Relaxed structures: I-4 ZnGa2S4(100) on I-42d CuInS2(103)

2 cells of ZnGa2S4(100) on 2 of CuInS2(103), with [010] along [010]; the film is strained by +4.1% and −3.8% in the plane and +0.6% along its normal. The learned potential PET-MAD placed the film on the substrate, for up to three pairs of terminations. DFT then relaxed up to 6 Å on each side of the interface, with the rest of the substrate held and the rest of the film rigid, and the same atoms of each slab alone.

The interface (32 Cu, 28 Ga, 32 In, 120 S and 14 Zn atoms), relaxed in r2SCAN+rVV10:
226
Lattice="5.4971 0 0 0 19.8802 0 0 0 57.6" pbc="T T F"
S 1.48 9.697 6.877
S 4.228 19.637 6.877
Cu 2.813 1.105 7.662
S 1.555 6.146 7.651
Cu 0.065 11.045 7.662
S 4.303 16.087 7.651
Cu 0.409 8.055 7.998
Cu 3.158 17.995 7.998
In 0.388 4.387 8.679
In 3.136 14.327 8.679
S 1.416 2.138 8.879
S 4.165 12.078 8.879
In 5.398 0.118 8.974
In 2.65 10.058 8.974
S 4.122 8.059 9.38
S 1.374 17.999 9.38
Cu 2.554 6.288 9.687
Cu 5.303 16.228 9.687
S 3.955 4.421 10.218
S 1.206 14.361 10.218
Cu 2.846 2.458 10.683
Cu 0.097 12.398 10.683
S 4.157 0.634 11.103
S 1.408 10.574 11.103
In 5.477 8.569 11.386
In 2.728 18.509 11.386
S 1.538 6.65 11.753
S 4.286 16.59 11.753
In 0 4.74 12.168
In 2.748 14.681 12.168
S 1.374 2.693 12.463
S 4.123 12.633 12.463
Cu 0 0.91 12.936
Cu 2.748 10.85 12.936
S 3.963 8.935 13.32
S 1.215 18.875 13.32
Cu 2.748 7.02 13.704
Cu 0 16.96 13.704
S 4.123 5.238 14.176
S 1.374 15.178 14.176
In 2.748 3.19 14.471
In 0 13.13 14.471
S 4.282 1.275 14.855
S 1.534 11.215 14.855
In 0 9.3 15.238
In 2.748 19.241 15.238
S 1.374 7.253 15.533
S 4.123 17.193 15.533
Cu 0 5.47 16.006
Cu 2.748 15.41 16.006
S 1.215 3.555 16.39
S 3.963 13.495 16.39
Cu 0 1.64 16.773
Cu 2.748 11.58 16.773
S 4.123 9.798 17.246
S 1.374 19.738 17.246
In 2.748 7.75 17.541
In 0 17.69 17.541
S 4.282 5.835 17.925
S 1.534 15.775 17.925
In 2.748 3.92 18.308
In 0 13.86 18.308
S 4.123 1.873 18.603
S 1.374 11.813 18.603
Cu 2.748 0.09 19.076
Cu 0 10.03 19.076
S 1.215 8.115 19.46
S 3.963 18.055 19.46
Cu 0 6.2 19.843
Cu 2.748 16.14 19.843
S 1.374 4.418 20.316
S 4.123 14.358 20.316
In 0 2.37 20.611
In 2.748 12.31 20.611
S 1.534 0.455 20.994
S 4.282 10.395 20.994
In 2.748 8.48 21.378
In 0 18.42 21.378
S 4.123 6.433 21.673
S 1.374 16.373 21.673
Cu 2.748 4.65 22.146
Cu 0 14.59 22.146
S 3.963 2.735 22.529
S 1.215 12.675 22.529
Cu 2.748 0.82 22.913
Cu 0 10.76 22.913
S 1.374 8.978 23.386
S 4.123 18.918 23.386
In 0 6.93 23.681
In 2.748 16.87 23.681
S 1.534 5.015 24.064
S 4.282 14.955 24.064
In 0 3.1 24.448
In 2.748 13.04 24.448
S 1.374 1.053 24.743
S 4.123 10.993 24.743
Cu 2.748 9.21 25.216
Cu 0 19.15 25.216
S 3.886 7.231 25.528
S 1.23 17.234 25.586
Cu 5.491 15.334 25.989
Cu 2.692 5.298 26.06
S 1.367 13.534 26.433
S 4.191 3.61 26.563
In 0.028 11.462 26.71
In 2.687 1.668 26.782
S 1.41 9.461 27.082
S 4.272 19.629 27.062
In 2.888 17.623 27.399
In 5.379 7.468 27.48
S 1.278 5.481 27.908
S 4.217 15.581 27.892
Cu 2.781 13.81 28.19
Cu 0.392 0.05 28.521
Cu 3.031 9.739 28.555
S 3.898 11.803 28.596
Cu 5.263 3.866 28.745
S 1.299 2.047 28.804
S 1.559 18.242 29.337
S 4.04 7.986 29.427
In 0.377 16.144 29.698
In 2.472 6.132 30.006
S 1.657 14.118 30.13
In 5.466 12.336 30.381
S 3.91 4.199 30.703
In 2.544 1.956 31.063
S 0.782 6.809 31.736
S 3.392 19.473 31.867
S 0.257 2.056 31.979
S 3.351 9.282 32.069
S 0.178 17.031 32.071
S 0.768 11.544 32.404
Zn 4.922 5.298 32.897
Ga 1.919 18.148 33.066
Ga 2.045 7.969 33.27
Ga 4.859 0.601 33.385
Ga 4.763 10.255 33.441
Zn 4.967 15.791 33.793
S 3.438 6.524 34.393
S 3.13 16.798 34.549
S 3.38 1.891 34.572
S 0.699 4.158 34.562
S 3.397 11.742 34.614
S 0.686 14.119 34.64
S 0.631 19.14 34.672
S 0.62 8.962 34.779
Ga 4.767 3.071 35.939
Ga 2.065 5.462 35.87
Zn 2.002 10.427 35.938
Zn 2.039 0.61 35.983
Ga 4.741 12.896 35.972
Ga 1.983 15.431 35.989
S 0.715 6.754 37.219
S 0.633 16.767 37.233
S 0.616 1.86 37.335
S 3.353 4.199 37.292
S 3.461 9.137 37.267
S 0.65 11.771 37.346
S 3.365 14.174 37.278
S 3.442 19.104 37.255
Ga 4.78 0.509 38.603
Zn 4.78 5.513 38.605
Ga 2.033 7.984 38.603
Ga 4.78 10.45 38.603
Zn 4.78 15.453 38.605
Ga 2.033 17.924 38.603
S 3.416 1.828 39.877
S 0.701 4.188 39.917
S 0.615 9.161 39.944
S 3.416 11.768 39.877
S 0.701 14.128 39.917
S 0.615 19.102 39.944
S 3.397 6.799 39.987
S 3.397 16.739 39.987
Zn 2.031 0.543 41.259
Ga 4.781 3.014 41.257
Ga 2.032 5.479 41.257
Zn 2.031 10.483 41.259
Ga 4.781 12.954 41.257
Ga 2.032 15.42 41.257
S 0.667 6.798 42.531
S 0.667 16.738 42.531
S 0.648 1.829 42.642
S 3.364 4.191 42.598
S 3.45 9.158 42.571
S 0.648 11.769 42.642
S 3.364 14.131 42.598
S 3.45 19.099 42.571
Ga 4.78 0.509 43.912
Zn 4.78 5.513 43.913
Ga 2.033 7.984 43.912
Ga 4.78 10.45 43.912
Zn 4.78 15.453 43.913
Ga 2.033 17.924 43.912
S 3.418 1.848 45.156
S 0.688 4.189 45.225
S 3.418 11.788 45.156
S 0.688 14.129 45.225
S 3.385 6.789 45.301
S 0.62 9.17 45.257
S 3.385 16.729 45.301
S 0.62 19.11 45.257
Zn 2.05 0.59 46.533
Zn 2.05 10.53 46.533
Ga 4.759 3.027 46.557
Ga 2 5.474 46.577
Ga 4.759 12.967 46.557
Ga 2 15.414 46.577
S 0.642 1.852 47.947
S 3.345 4.174 47.91
S 0.751 6.819 47.913
S 3.313 9.172 47.941
S 0.642 11.792 47.947
S 3.345 14.114 47.91
S 0.751 16.76 47.913
S 3.313 19.112 47.941
Ga 5.111 0.084 48.888
Ga 5.111 10.024 48.888
Zn 4.463 5.907 48.979
Zn 4.463 15.847 48.979
Ga 2.067 7.911 49.533
Ga 2.067 17.851 49.533
S 0.658 9.285 50.63
S 0.658 19.225 50.63
S 3.376 6.646 50.732
S 3.376 16.586 50.732

The strained slab of I-4 ZnGa2S4(100) alone (28 Ga, 56 S and 14 Zn atoms), relaxed in r2SCAN+rVV10:
98
Lattice="5.4971 0 0 0 19.8802 0 0 0 32" pbc="T T F"
S 0.687 6.646 6.519
S 0.687 16.586 6.519
S 3.404 9.281 6.629
S 3.404 19.222 6.629
Ga 1.994 7.91 7.712
Ga 1.994 17.851 7.712
Zn 5.087 5.927 8.277
Zn 5.087 15.867 8.277
Ga 4.452 0.078 8.367
Ga 4.452 10.018 8.368
S 3.42 1.852 9.309
S 0.709 4.18 9.35
S 0.747 9.176 9.318
S 3.42 11.791 9.309
S 0.709 14.12 9.35
S 0.747 19.117 9.318
S 3.305 6.823 9.352
S 3.304 16.763 9.352
Zn 2.008 0.594 10.726
Ga 4.795 3.028 10.701
Ga 2.059 5.472 10.685
Zn 2.008 10.534 10.726
Ga 4.796 12.968 10.701
Ga 2.059 15.412 10.686
S 3.371 4.186 12.038
S 0.677 6.793 11.96
S 3.445 9.172 12.001
S 3.371 14.126 12.038
S 0.677 16.733 11.96
S 3.445 19.112 12.001
S 0.644 1.857 12.105
S 0.644 11.797 12.105
Ga 4.781 0.51 13.345
Zn 4.78 5.514 13.347
Ga 2.033 7.985 13.345
Ga 4.781 10.45 13.345
Zn 4.78 15.454 13.347
Ga 2.033 17.925 13.345
S 3.416 1.829 14.618
S 3.416 11.769 14.618
S 0.702 4.189 14.659
S 3.397 6.8 14.729
S 0.616 9.162 14.685
S 0.702 14.129 14.659
S 3.397 16.74 14.729
S 0.616 19.102 14.685
Zn 2.032 0.544 16.001
Ga 4.782 3.015 15.999
Ga 2.032 5.48 15.999
Zn 2.032 10.484 16.001
Ga 4.782 12.955 15.999
Ga 2.032 15.42 15.999
S 3.364 4.192 17.339
S 0.667 6.799 17.273
S 3.45 9.159 17.313
S 3.364 14.132 17.339
S 0.667 16.739 17.273
S 3.45 19.099 17.313
S 0.648 1.83 17.383
S 0.648 11.77 17.383
Ga 4.781 0.51 18.653
Zn 4.78 5.514 18.655
Ga 2.033 7.985 18.653
Ga 4.781 10.45 18.653
Zn 4.78 15.454 18.655
Ga 2.033 17.925 18.653
S 3.418 1.849 19.898
S 3.418 11.789 19.898
S 0.688 4.19 19.967
S 3.385 6.79 20.043
S 0.62 9.171 19.998
S 0.688 14.13 19.967
S 3.385 16.73 20.043
S 0.62 19.111 19.998
Zn 2.05 0.59 21.274
Ga 4.759 3.028 21.298
Ga 2 5.475 21.318
Zn 2.05 10.53 21.274
Ga 4.759 12.968 21.298
Ga 2 15.415 21.318
S 0.642 1.853 22.689
S 3.345 4.175 22.652
S 0.751 6.82 22.655
S 3.313 9.173 22.683
S 0.642 11.793 22.689
S 3.345 14.115 22.652
S 0.751 16.761 22.655
S 3.313 19.113 22.683
Ga 5.112 0.084 23.63
Ga 5.112 10.024 23.63
Zn 4.463 5.908 23.721
Zn 4.463 15.848 23.721
Ga 2.067 7.911 24.274
Ga 2.067 17.852 24.274
S 0.658 9.286 25.371
S 0.658 19.226 25.371
S 3.376 6.647 25.473
S 3.376 16.587 25.473

The interface (32 Cu, 28 Ga, 32 In, 120 S and 14 Zn atoms), relaxed in r2SCAN+rVV10:
226
Lattice="5.4971 0 0 0 19.8802 0 0 0 57.6" pbc="T T F"
S 1.615 1.602 6.913
S 4.363 11.542 6.913
S 4.259 7.577 7.728
S 1.511 17.517 7.728
In 3.168 9.812 7.864
In 0.419 19.752 7.864
S 4.051 3.594 8.615
S 1.302 13.534 8.615
In 3.095 5.795 8.843
In 0.346 15.735 8.843
Cu 2.523 1.773 8.939
Cu 5.271 11.713 8.939
S 1.226 9.82 9.417
S 3.974 19.76 9.417
Cu 5.376 7.92 9.71
Cu 2.628 17.86 9.71
S 1.232 6.123 10.369
S 3.981 16.063 10.369
In 5.492 3.933 10.57
In 2.744 13.873 10.57
S 1.545 2.067 11.007
S 4.294 12.007 11.007
In 5.454 0.182 11.38
In 2.705 10.123 11.38
S 4.119 8.098 11.656
S 1.37 18.038 11.656
Cu 2.752 6.288 12.107
Cu 0.004 16.229 12.107
S 3.963 4.375 12.527
S 1.215 14.316 12.527
Cu 2.748 2.46 12.911
Cu 0 12.4 12.911
S 4.123 0.678 13.384
S 1.374 10.618 13.384
In 0 8.57 13.678
In 2.748 18.511 13.678
S 1.534 6.655 14.062
S 4.282 16.595 14.062
In 0 4.74 14.446
In 2.748 14.681 14.446
S 1.374 2.693 14.74
S 4.123 12.633 14.74
Cu 0 0.91 15.213
Cu 2.748 10.85 15.213
S 3.963 8.935 15.597
S 1.215 18.875 15.597
Cu 2.748 7.02 15.98
Cu 0 16.96 15.98
S 4.123 5.238 16.453
S 1.374 15.178 16.453
In 2.748 3.19 16.748
In 0 13.13 16.748
S 4.282 1.275 17.132
S 1.534 11.215 17.132
In 0 9.3 17.515
In 2.748 19.241 17.515
S 1.374 7.253 17.81
S 4.123 17.193 17.81
Cu 0 5.47 18.283
Cu 2.748 15.41 18.283
S 1.215 3.555 18.667
S 3.963 13.495 18.667
Cu 0 1.64 19.05
Cu 2.748 11.58 19.05
S 4.123 9.798 19.523
S 1.374 19.738 19.523
In 2.748 7.75 19.818
In 0 17.69 19.818
S 4.282 5.835 20.202
S 1.534 15.775 20.202
In 2.748 3.92 20.585
In 0 13.86 20.585
S 4.123 1.873 20.88
S 1.374 11.813 20.88
Cu 2.748 0.09 21.353
Cu 0 10.03 21.353
S 1.215 8.115 21.737
S 3.963 18.055 21.737
Cu 0 6.2 22.12
Cu 2.748 16.14 22.12
S 1.374 4.418 22.593
S 4.123 14.358 22.593
In 0 2.37 22.888
In 2.748 12.31 22.888
S 1.534 0.455 23.271
S 4.282 10.395 23.271
In 2.748 8.48 23.655
In 0 18.42 23.655
S 4.123 6.433 23.95
S 1.374 16.373 23.95
Cu 2.748 4.65 24.423
Cu 0 14.59 24.423
S 3.963 2.735 24.806
S 1.215 12.675 24.806
Cu 2.748 0.82 25.19
Cu 0 10.76 25.19
S 1.374 8.978 25.663
S 4.123 18.918 25.663
In 0.011 6.93 25.955
In 2.712 16.874 25.982
S 4.231 14.946 26.258
S 1.588 5.044 26.418
In 0.069 3.086 26.662
In 2.738 13.015 26.726
S 1.444 1.071 27.044
S 4.101 10.978 27.062
Cu 0.022 19.207 27.445
Cu 2.7 9.217 27.534
S 4.01 7.332 27.89
S 1.166 17.276 27.89
Cu 5.443 15.356 28.163
Cu 2.922 5.361 28.289
S 1.206 13.494 28.59
S 4.276 3.562 28.711
In 2.772 1.601 29.101
In 5.276 11.574 29.197
S 1.373 9.647 29.389
S 4.287 19.501 29.366
In 2.893 17.392 29.687
In 0.07 7.568 29.84
S 4.044 15.375 29.934
Cu 0.413 3.52 30.299
S 1.633 5.649 30.277
Cu 2.481 13.825 30.435
Cu 0.21 0.654 30.596
Cu 2.975 9.968 30.911
S 3.683 12.02 31.185
S 1.742 1.96 31.3
S 3.731 7.967 31.437
S 0.699 14.321 31.867
S 4.706 4.602 31.988
S 2.305 17.686 32.15
Ga 1.232 5.498 32.595
Ga 4.58 13.204 32.971
Ga 1.674 15.752 33.187
Zn 4.383 8.299 33.482
Ga 4.105 3.351 33.623
Zn 4.047 17.925 33.567
S 0.474 7.014 34.333
S 2.404 4.492 34.406
S 3.181 14.494 34.418
S 5.473 1.861 34.544
S 0.261 11.865 34.463
S 2.927 9.654 34.582
S 0.168 16.831 34.695
S 2.78 19.567 34.677
Zn 1.657 13.255 35.751
Ga 1.62 8.273 35.858
Ga 4.381 10.809 35.906
Zn 1.323 3.203 35.965
Ga 1.438 18.228 35.959
Ga 4.168 0.763 36.054
S 0.028 4.637 37.221
S 2.91 6.919 37.166
S 0.22 9.498 37.207
S 2.949 11.949 37.247
S 0.166 14.493 37.205
S 2.865 16.911 37.17
S 2.825 2.038 37.339
S 0.175 19.548 37.333
Ga 4.26 3.312 38.56
Ga 1.511 5.777 38.56
Zn 4.261 8.248 38.562
Ga 4.26 13.252 38.56
Ga 1.511 15.717 38.56
Zn 4.261 18.189 38.562
S 0.128 1.993 39.833
S 0.128 11.933 39.833
S 2.928 4.6 39.9
S 0.147 6.962 39.944
S 2.842 9.573 39.874
S 2.928 14.54 39.9
S 0.147 16.902 39.944
S 2.842 19.513 39.874
Ga 4.259 0.807 41.214
Zn 1.512 3.278 41.216
Ga 1.512 8.282 41.214
Ga 4.259 10.747 41.214
Zn 1.512 13.219 41.216
Ga 1.512 18.222 41.214
S 0.093 4.603 42.528
S 2.876 6.963 42.488
S 0.093 14.543 42.528
S 2.876 16.903 42.488
S 2.895 1.992 42.598
S 0.18 9.57 42.554
S 2.895 11.932 42.598
S 0.18 19.51 42.554
Ga 4.26 3.312 43.868
Ga 1.511 5.777 43.868
Zn 4.261 8.248 43.87
Ga 4.26 13.252 43.868
Ga 1.511 15.717 43.868
Zn 4.261 18.189 43.87
S 0.125 1.973 45.113
S 0.125 11.913 45.113
S 2.924 4.591 45.214
S 2.855 9.572 45.182
S 2.924 14.532 45.214
S 2.855 19.512 45.182
S 0.159 6.972 45.258
S 0.159 16.912 45.258
Ga 4.282 0.794 46.513
Zn 1.493 3.232 46.489
Ga 1.544 8.287 46.533
Ga 4.282 10.734 46.513
Zn 1.493 13.172 46.489
Ga 1.544 18.227 46.533
S 2.901 1.969 47.904
S 0.23 4.589 47.898
S 2.793 6.942 47.87
S 0.199 9.587 47.867
S 2.901 11.909 47.904
S 0.23 14.529 47.898
S 2.793 16.882 47.87
S 0.199 19.527 47.867
Ga 3.929 3.738 48.845
Ga 3.929 13.678 48.845
Zn 4.577 7.854 48.936
Zn 4.577 17.794 48.936
Ga 1.476 5.851 49.49
Ga 1.476 15.791 49.49
S 2.885 4.476 50.586
S 2.885 14.416 50.586
S 0.168 7.115 50.688
S 0.168 17.055 50.688
